Relaxed crystal structures

Zr2TiGeO8 (Cmmm), relaxed in r2SCAN:
{"group": "Cmmm", "cell": {"a": 6.571, "b": 6.682, "c": 6.21}, "sites": [["Zr", "4k", 0, 0, 0.2479], ["Ge", "2b", 0.5, 0, 0], ["Ti", "2c", 0.5, 0, 0.5], ["O", "4g", 0.2126, 0, 0], ["O", "4h", 0.2049, 0, 0.5], ["O", "8n", 0, 0.3163, 0.2427]]}

Zr2TiGeO8 (Cmm2), relaxed in r2SCAN:
{"group": "Cmm2", "cell": {"a": 6.627, "b": 6.617, "c": 6.198}, "sites": [["Zr", "2a", 0, 0, 0], ["Ti", "2a", 0, 0, 0.516], ["Zr", "2b", 0, 0.5, 0.262], ["Ge", "2b", 0, 0.5, 0.7495], ["O", "4d", 0.1886, 0, 0.27], ["O", "4d", 0.2045, 0, 0.7412], ["O", "4e", 0, 0.3139, 0.9815], ["O", "4e", 0, 0.3028, 0.5254]]}

ZrGeO4 (P-421m), relaxed in PBE:
{"group": "P-42_1m", "cell": {"a": 4.685, "c": 6.23}, "sites": [["Zr", "2c", 0, 0.5, 0.1324], ["Ge", "2c", 0, 0.5, 0.6165], ["O", "4e", 0.2018, 0.7018, 0.3895], ["O", "4e", 0.1853, 0.6853, 0.8525]]}

ZrTiGeO6 (P312), relaxed in r2SCAN:
{"group": "P312", "cell": {"a": 4.949, "c": 4.575}, "sites": [["Zr", "1a", 0, 0, 0], ["Ti", "1d", "1/3", "2/3", 0.5], ["Ge", "1f", "2/3", "1/3", 0.5], ["O", "6l", 0.3537, 0.0096, 0.271]]}
